Relaxed crystal structures

PrEuTiO4 (P4/nmm), relaxed in r2SCAN+U:
{"group": "P4/nmm", "origin": 2, "cell": {"a": 5.611, "c": 8.114}, "sites": [["Pr", "2c", 0.25, 0.25, 0.3043], ["Eu", "2a", 0.75, 0.25, 0], ["Ti", "2c", 0.25, 0.25, 0.7673], ["O", "8j", 0.0134, 0.0134, 0.8187]]}

PrEuTiO4 (P21/c), relaxed in r2SCAN+U:
{"group": "P2_1/c", "cell": {"a": 8.576, "b": 5.869, "c": 7.974, "beta": 100.85}, "sites": [["Eu", "4e", 0.1414, 0.2458, -0.0015], ["Pr", "4e", 0.4394, 0.7515, 0.1133], ["Ti", "4e", 0.8432, 0.2427, 0.2064], ["O", "4e", 0.1524, 0.8226, 0.0425], ["O", "4e", 0.9782, 0.974, 0.2847], ["O", "4e", 0.6628, 0.4899, 0.1359], ["O", "4e", 0.6413, 0.0224, 0.164]]}

PrEuTiO4 (Pc), relaxed in r2SCAN+U:
{"group": "Pc", "cell": {"a": 5.671, "b": 5.544, "c": 12.351, "beta": 90.09}, "sites": [["Pr", "2a", 0, 0.2352, 0], ["Pr", "2a", 0.466, 0.2363, 0.4998], ["Eu", "2a", 0.4973, 0.2588, 0.2133], ["Eu", "2a", 0.9709, 0.2609, 0.7133], ["Ti", "2a", 0.484, 0.2507, 0.8537], ["Ti", "2a", 0.9842, 0.249, 0.3539], ["O", "2a", 0.0394, 0.2127, 0.5264], ["O", "2a", 0.229, 0.005, 0.3371], ["O", "2a", 0.2379, 0.4944, 0.8584], ["O", "2a", 0.4263, 0.2101, 0.0266], ["O", "2a", 0.5294, 0.2788, 0.6839], ["O", "2a", 0.729, 0.0057, 0.8672], ["O", "2a", 0.7397, 0.4936, 0.3859], ["O", "2a", 0.938, 0.2775, 0.1842]]}

PrEuTiO4 (P21), relaxed in r2SCAN+U:
{"group": "P2_1", "cell": {"a": 5.606, "b": 5.614, "c": 12.418, "beta": 90.16}, "sites": [["Pr", "2a", 0.0157, 0, 0.3888], ["Pr", "2a", 0.4822, 0.5337, 0.3887], ["Eu", "2a", 0.01, 0.5311, 0.899], ["Eu", "2a", 0.4893, 0.0097, 0.8989], ["Ti", "2a", 0.0014, 0.0176, 0.753], ["Ti", "2a", 0.4975, 0.5216, 0.7527], ["O", "2a", 0.0365, 0.9824, 0.9147], ["O", "2a", 0.0453, 0.5642, 0.427], ["O", "2a", 0.2431, 0.7749, 0.7142], ["O", "2a", 0.2444, 0.7646, 0.2359], ["O", "2a", 0.2539, 0.2622, 0.2618], ["O", "2a", 0.2574, 0.2723, 0.7385], ["O", "2a", 0.4535, 0.9707, 0.4276], ["O", "2a", 0.4599, 0.5618, 0.9155]]}

PrEuTiO4 (Pca21), relaxed in r2SCAN+U:
{"group": "Pca2_1", "cell": {"a": 5.719, "b": 12.516, "c": 5.654}, "sites": [["Pr", "4a", -0.0102, 0.099, 0], ["Eu", "4a", 0.9819, 0.3945, 1.0145], ["Ti", "4a", -0.004, 0.7304, 0.0142], ["O", "4a", 0.2707, 0.7577, 0.2719], ["O", "4a", 0.7402, 0.7455, 0.7763], ["O", "4a", 0.2477, 0.0047, 0.2518], ["O", "4a", 0.0553, 0.5783, 0.0759]]}

PrEuTiO4 (P21/c), relaxed in r2SCAN+U:
{"group": "P2_1/c", "cell": {"a": 12.447, "b": 5.689, "c": 5.491, "beta": 89.77}, "sites": [["Pr", "4e", 0.1494, 0.5136, 0.0191], ["Eu", "4e", 0.3617, 0.0124, 0.0016], ["Ti", "2a", 0, 0, 0], ["Ti", "2d", 0.5, 0, 0.5], ["O", "4e", 0.0251, 0.227, 0.2643], ["O", "4e", 0.1679, 0.9303, 0.9794], ["O", "4e", 0.4886, 0.7454, 0.2442], ["O", "4e", 0.3277, 0.4539, 0.9997]]}

PrEuTiO4 (P-1), relaxed in r2SCAN+U:
{"group": "P-1", "cell": {"a": 7.917, "b": 7.88, "c": 6.807, "alpha": 73.44, "beta": 73.21, "gamma": 91.21}, "sites": [["Pr", "2i", 0.1839, 0.175, 0.2859], ["Pr", "2i", 0.1745, 0.682, 0.2848], ["Eu", "2i", 0.664, 0.1861, 0.2893], ["Eu", "2i", 0.6906, 0.6743, 0.2861], ["Ti", "1a", 0, 0, 0], ["Ti", "1c", 0, 0.5, 0], ["Ti", "1d", 0.5, 0, 0], ["Ti", "1e", 0.5, 0.5, 0], ["O", "2i", 0.9597, 0.8933, 0.343], ["O", "2i", 0.4041, 0.3777, 0.3395], ["O", "2i", 0.3714, 0.9404, 0.3388], ["O", "2i", 0.9151, 0.4418, 0.3433], ["O", "2i", 0.2652, 0.007, 0.96], ["O", "2i", 0.9958, 0.2382, 0.0257], ["O", "2i", 0.2438, 0.5002, 0.0046], ["O", "2i", 0.5096, 0.265, 0.9603]]}

PrEuTiO4 (Cc), relaxed in r2SCAN+U:
{"group": "Cc", "cell": {"a": 11.197, "b": 11.194, "c": 12.389, "beta": 90}, "sites": [["Pr", "4a", 0, 0.1218, 0], ["Pr", "4a", 0.0024, 0.3743, 0.2141], ["Pr", "4a", 0.247, 0.3747, 0.714], ["Pr", "4a", 0.251, 0.1229, 0.5002], ["Eu", "4a", 0.0096, 0.135, 0.7131], ["Eu", "4a", 0.2413, 0.1366, 0.213], ["Eu", "4a", 0.2599, 0.3848, 0.001], ["Eu", "4a", 0.4882, 0.1165, 0.0012], ["Ti", "4a", 0.0008, 0.1254, 0.3568], ["Ti", "4a", 0.2492, 0.1249, 0.8562], ["Ti", "4a", 0.2501, 0.3759, 0.3579], ["Ti", "4a", 0.4997, 0.1243, 0.3574], ["O", "4a", 0.0105, 0.1574, 0.1847], ["O", "4a", 0.0318, 0.3723, 0.6878], ["O", "4a", 0.1215, 0.4981, 0.8702], ["O", "4a", 0.1228, 0.0032, 0.3441], ["O", "4a", 0.1277, 0.2477, 0.8778], ["O", "4a", 0.1282, 0.2534, 0.3786], ["O", "4a", 0.217, 0.3757, 0.188], ["O", "4a", 0.2419, 0.1581, 0.6851], ["O", "4a", 0.2497, 0.0919, 0.0262], ["O", "4a", 0.2833, 0.3831, 0.5291], ["O", "4a", 0.3713, 0.0027, 0.8355], ["O", "4a", 0.3725, 0.4978, 0.3365], ["O", "4a", 0.3774, 0.2526, 0.8643], ["O", "4a", 0.378, 0.248, 0.3497], ["O", "4a", 0.4676, 0.1149, 0.5294], ["O", "4a", 0.4974, 0.4065, 0.0264]]}

PrEuTiO4 (Pc), relaxed in r2SCAN+U:
{"group": "Pc", "cell": {"a": 25.595, "b": 5.595, "c": 5.448, "beta": 89.95}, "sites": [["Pr", "2a", 0.0775, 0.7458, 0.047], ["Pr", "2a", 0.2349, 0.7558, 0.9474], ["Pr", "2a", 0.3923, 0.7434, 0.0475], ["Pr", "2a", 0.5472, 0.7431, 0.9668], ["Eu", "2a", 0.6459, 0.7789, 0.4762], ["Eu", "2a", 0.7381, 0.7227, -0.0261], ["Eu", "2a", 0.8311, 0.7756, 0.4678], ["Eu", "2a", 0.9278, 0.7399, 0.9679], ["Ti", "2a", -0.001, 0.7548, 0.5044], ["Ti", "2a", 0.1571, 0.7486, 0.4974], ["Ti", "2a", 0.3146, 0.7508, 0.4975], ["Ti", "2a", 0.4726, 0.752, 0.505], ["O", "2a", 0.0792, 0.8313, 0.4932], ["O", "2a", 0.2367, 0.6639, 0.5041], ["O", "2a", 0.394, 0.8369, 0.4903], ["O", "2a", 0.5545, 0.68, 0.5083], ["O", "2a", 0.921, 0.6908, 0.5036], ["O", "2a", 0.0142, 0.4634, 0.2922], ["O", "2a", 0.9915, 0.0416, 0.7098], ["O", "2a", 0.1444, 0.4556, 0.3038], ["O", "2a", 0.1718, 0.0411, 0.6958], ["O", "2a", 0.3297, 0.4589, 0.2981], ["O", "2a", 0.3015, 0.0447, 0.6907], ["O", "2a", 0.4586, 0.4555, 0.2919], ["O", "2a", 0.4872, 0.0421, 0.7211], ["O", "2a", 0.6407, 0.786, 0.9847], ["O", "2a", 0.7376, 0.7037, 0.487], ["O", "2a", 0.8315, 0.7952, 0.9935]]}

PrEuTiO4 (P-1), relaxed in r2SCAN+U:
{"group": "P-1", "cell": {"a": 8.734, "b": 5.873, "c": 7.866, "alpha": 90.21, "beta": 101.84, "gamma": 90.39}, "sites": [["Eu", "2i", 0.142, 0.2488, 0.9982], ["Eu", "2i", 0.1421, 0.2484, 0.5044], ["Pr", "2i", 0.4423, 0.7514, 0.1116], ["Pr", "2i", 0.4443, 0.7475, 0.6113], ["Ti", "2i", 0.8445, 0.2451, 0.2065], ["Ti", "2i", 0.8419, 0.2571, 0.7067], ["O", "2i", 0.1548, 0.8162, 0.0373], ["O", "2i", 0.1569, 0.6857, 0.5493], ["O", "2i", 0.9892, 0.9703, 0.2852], ["O", "2i", 0.971, 0.5282, 0.7814], ["O", "2i", 0.6604, 0.497, 0.1377], ["O", "2i", 0.6601, 0.0076, 0.639], ["O", "2i", 0.6429, 0.0249, 0.1718], ["O", "2i", 0.6396, 0.4733, 0.6655]]}
